Relaxed surfaces of TaSbMn (F-43m)

Miller indices refer to the conventional cell with roughly a = 6.0 Å. A slab's termination, or an adsorbate's site, needn't be the most stable one. Unless it was free, the lattice is the bulk crystal's, which may come from another functional.

A (531) slab (10 Mn, 10 Sb and 10 Ta atoms, net moment 16.5 μB), relaxed in r2SCAN with the first 12 atoms held:
30
Lattice="7.3956 0 0 -1.2326 7.2922 0 0 0 24.8517" pbc="T T F"
Mn 6.163 6.042 10.512
Sb 6.163 1.042 10.767
Ta 3.698 5.625 11.278
Mn 3.698 0.625 11.533
Sb 2.465 2.917 11.788
Ta 1.233 0.208 12.298
Mn 0 2.5 12.553
Sb 6.163 4.792 12.809
Ta 4.93 2.083 13.319
Mn 3.698 4.375 13.574
Sb 2.465 6.667 13.829
Ta 1.233 3.959 14.34
Mn 2.958 0.333 7.363
Sb 1.235 2.476 7.711
Mn 6.043 2.109 8.292
Ta -1.19 7.131 8.398
Sb 4.951 4.583 8.654
Ta 3.661 1.824 9.333
Mn 2.444 4.142 9.401
Sb 1.243 6.406 9.819
Ta -0.036 3.684 10.245
Mn -0.02 6.162 14.64
Sb 0.016 1.095 14.788
Ta 6.119 3.481 15.408
Ta 4.825 5.823 15.43
Mn 4.897 0.883 15.699
Sb 3.472 3.123 16.029
Ta 2.397 0.309 16.273
Mn 0.979 2.644 16.829
Sb -0.025 5.226 17.163

A (111) slab (4 Mn, 4 Sb and 4 Ta atoms, net moment 5.2 μB), relaxed in r2SCAN with the first 6 atoms held:
12
Lattice="4.2699 0 0 -2.1349 3.6978 0 0 0 27.1021" pbc="T T F"
Sb 2.135 1.233 10.936
Mn 0 0 11.808
Ta 0 2.465 12.679
Sb 0 0 14.423
Mn 0 2.465 15.294
Ta 2.135 1.233 16.166
Sb 0 2.465 7.474
Mn 2.135 1.233 8.281
Ta 0 0 9.227
Sb 0 2.465 17.912
Mn 2.135 1.233 18.839
Ta 0 0 19.663

A (100) slab (8 Mn, 8 Sb and 8 Ta atoms, net moment 8.2 μB), relaxed in r2SCAN:
24
Lattice="6.0385 0 0 0 6.0385 0 0 0 26.977" pbc="T T F"
Mn 1.51 4.529 7.548
Sb 3.074 0.054 8.911
Sb 5.984 2.965 8.911
Ta 6.005 0.033 9.048
Ta 3.053 2.986 9.048
Mn 1.51 1.51 10.461
Mn 4.529 4.529 10.461
Ta 0.002 3.021 11.954
Sb 3.017 3.022 12.019
Sb 0.003 6.036 12.019
Ta 3.017 6.037 11.954
Mn 4.529 1.51 13.486
Mn 1.51 4.529 13.491
Sb 3.022 0.003 14.958
Ta 6.037 0.002 15.023
Ta 3.021 3.017 15.023
Sb 6.036 3.017 14.958
Mn 1.51 1.51 16.516
Mn 4.529 4.529 16.516
Ta 0.033 3.053 17.929
Ta 2.986 6.005 17.929
Sb 2.965 3.074 18.066
Sb 0.054 5.984 18.066
Mn 4.529 1.51 19.429

A (110) slab (5 Mn, 5 Sb and 5 Ta atoms, net moment 9 μB), relaxed in r2SCAN:
15
Lattice="4.2699 0 0 0 6.0385 0 0 0 23.4397" pbc="T T F"
Mn 2.135 1.426 7.301
Sb 0 3.05 7.39
Ta 0 5.885 7.569
Ta 2.135 3.053 9.547
Sb 2.135 0.04 9.619
Mn 0 4.583 9.582
Ta 0 0.06 11.72
Mn 2.135 1.562 11.72
Sb 0 3.066 11.72
Sb 2.135 0.04 13.821
Ta 2.135 3.053 13.892
Mn 0 4.583 13.858
Ta 0 5.885 15.871
Mn 2.135 1.426 16.139
Sb 0 3.05 16.05

A (331) slab (8 Mn, 8 Sb and 8 Ta atoms, net moment 12.9 μB), relaxed in r2SCAN with the first 10 atoms held:
24
Lattice="4.2699 0 0 2.1349 9.3059 0 0 0 25.2899" pbc="T T F"
Mn 2.135 8.326 10.567
Ta 4.27 6.857 10.913
Sb 4.27 3.918 11.606
Mn 2.135 2.449 11.952
Ta 4.27 0.98 12.299
Sb 2.135 7.347 12.991
Mn 4.27 5.877 13.338
Ta 2.135 4.408 13.684
Sb 2.135 1.469 14.377
Mn 0 0 14.723
Sb 4.27 2.749 7.508
Mn 2.135 1.242 7.74
Ta 2.135 9.127 8.332
Sb 2.135 6.359 8.791
Mn 4.27 4.855 9.089
Ta 2.135 3.343 9.514
Sb 2.135 0.455 10.295
Ta 4.27 7.826 15.106
Sb 4.27 4.865 15.738
Mn 2.135 3.387 16.124
Ta 4.27 1.915 16.44
Sb 2.135 8.399 17.201
Mn 4.27 6.758 17.653
Ta 2.135 5.118 17.784

A (221) slab (11 Mn, 11 Sb and 11 Ta atoms, net moment 15.6 μB), relaxed in r2SCAN with the first 13 atoms held:
33
Lattice="4.2699 0 0 0 12.8096 0 0 0 25.9706" pbc="T T F"
Mn 0 12.098 10.972
Sb 0 4.27 11.476
Ta 2.135 10.675 11.476
Mn 2.135 2.847 11.979
Ta 0 1.423 12.482
Sb 2.135 7.828 12.482
Mn 0 6.405 12.985
Ta 2.135 4.982 13.488
Sb 0 11.386 13.488
Mn 2.135 9.963 13.992
Sb 2.135 2.135 14.495
Ta 0 8.54 14.495
Mn 0 0.712 14.998
Sb 0 2.655 7.511
Mn 2.135 1.171 7.9
Sb 2.135 6.335 8.463
Ta 0 12.659 8.663
Mn 0 4.9 8.891
Sb 0 9.964 9.405
Ta 2.135 3.437 9.472
Mn 2.135 8.524 9.892
Sb 2.135 0.681 10.542
Ta 0 7.08 10.464
Sb 0 5.639 15.507
Ta 2.135 12.082 15.534
Mn 2.135 4.232 16.071
Ta 0 2.781 16.502
Sb 2.135 9.198 16.461
Mn 0 7.773 17.001
Ta 2.135 6.399 17.504
Sb 0 0.072 17.579
Mn 2.135 11.304 18.07
Ta 0 9.673 18.454

A (511) slab (18 Mn, 18 Sb and 18 Ta atoms, net moment 27.3 μB), relaxed in r2SCAN with the first 24 atoms held:
54
Lattice="8.5397 0 0 -2.1349 11.0934 0 0 0 25.359" pbc="T T F"
Sb 2.135 6.163 10.646
Sb 6.405 6.163 10.646
Mn 0 1.643 10.936
Mn 4.27 1.643 10.936
Ta 0 8.217 11.227
Ta 4.27 8.217 11.227
Sb 2.135 10.272 11.808
Sb 6.405 10.272 11.808
Mn 0 5.752 12.098
Mn 4.27 5.752 12.098
Ta 2.135 1.233 12.389
Ta 6.405 1.233 12.389
Sb 0 3.287 12.97
Sb 4.27 3.287 12.97
Mn 0 9.861 13.261
Mn 4.27 9.861 13.261
Ta 2.135 5.341 13.551
Ta 6.405 5.341 13.551
Sb 0 7.396 14.132
Sb 4.27 7.396 14.132
Mn 2.135 2.876 14.423
Mn 6.405 2.876 14.423
Ta 2.135 9.45 14.713
Ta 6.405 9.45 14.713
Mn 6.391 0.573 7.34
Ta 6.179 7.248 7.905
Sb -0.094 9.252 8.116
Mn 2.119 4.681 8.307
Sb 4.209 9.214 8.343
Mn 6.448 4.66 8.425
Ta 0.053 6.547 8.869
Ta 0.005 0.007 9.004
Ta 4.19 0.066 8.952
Sb 2.132 2.064 9.462
Sb 6.402 2.143 9.506
Mn 2.041 8.646 9.663
Mn 6.438 8.595 9.767
Ta 0.05 4.06 10.113
Ta 4.257 4.159 10.064
Sb 2.133 0.428 15.299
Sb 6.409 0.43 15.302
Mn 2.142 6.964 15.564
Mn 6.399 6.97 15.561
Ta 0 2.481 15.803
Ta 4.268 2.597 15.838
Sb 2.146 4.509 16.494
Sb 6.394 4.51 16.492
Ta 4.274 6.553 16.894
Mn 2.137 11.086 16.873
Mn 0 0.066 17.041
Ta -0.002 6.595 16.961
Sb 2.148 8.451 17.683
Sb 6.397 8.458 17.676
Mn -0.001 3.667 18.078

A (310) slab (11 Mn, 11 Sb and 11 Ta atoms, net moment 15 μB), relaxed in r2SCAN:
33
Lattice="6.0385 0 0 0 9.5477 0 0 0 24.4477" pbc="T T F"
Sb 2.998 0.082 7.383
Mn 1.453 4.885 7.373
Ta 0.129 0.152 7.657
Mn 4.657 7.647 8.236
Sb 5.971 2.905 8.365
Ta 2.987 2.789 8.468
Sb 3.061 5.758 9.342
Mn 1.474 0.982 9.394
Ta 0.034 5.74 9.413
Mn 4.493 3.809 10.31
Ta 3.018 8.63 10.287
Sb 0 8.594 10.354
Sb 3.007 1.912 11.317
Ta 6.014 1.931 11.273
Mn 1.501 6.688 11.255
Mn 4.499 0 12.224
Ta 2.993 4.774 12.224
Sb 6.018 4.774 12.224
Sb 3.007 7.635 13.13
Mn 1.501 2.859 13.193
Ta 6.014 7.617 13.175
Sb 0 0.953 14.094
Mn 4.493 5.738 14.138
Ta 3.018 0.918 14.161
Ta 0.034 3.808 15.035
Sb 3.061 3.79 15.106
Mn 1.474 8.566 15.054
Ta 2.987 6.758 15.98
Sb 5.971 6.642 16.082
Mn 4.657 1.901 16.211
Ta 0.129 9.395 16.791
Mn 1.453 4.663 17.074
Sb 2.998 9.466 17.065

A (100) slab (4 Mn, 4 Sb and 4 Ta atoms, net moment 5.8 μB), relaxed in r2SCAN with the first 6 atoms held:
12
Lattice="4.2699 0 0 0 4.2699 0 0 0 25.4674" pbc="T T F"
Mn 2.135 0 10.469
Ta 0 0 11.979
Sb 2.135 2.135 11.979
Mn 0 2.135 13.488
Sb 0 0 14.998
Ta 2.135 2.135 14.998
Mn 0 2.135 7.2
Sb 0 0 8.951
Ta 2.135 2.135 8.986
Mn 2.135 0 16.542
Ta 0 0 17.909
Sb 2.135 2.135 18.108
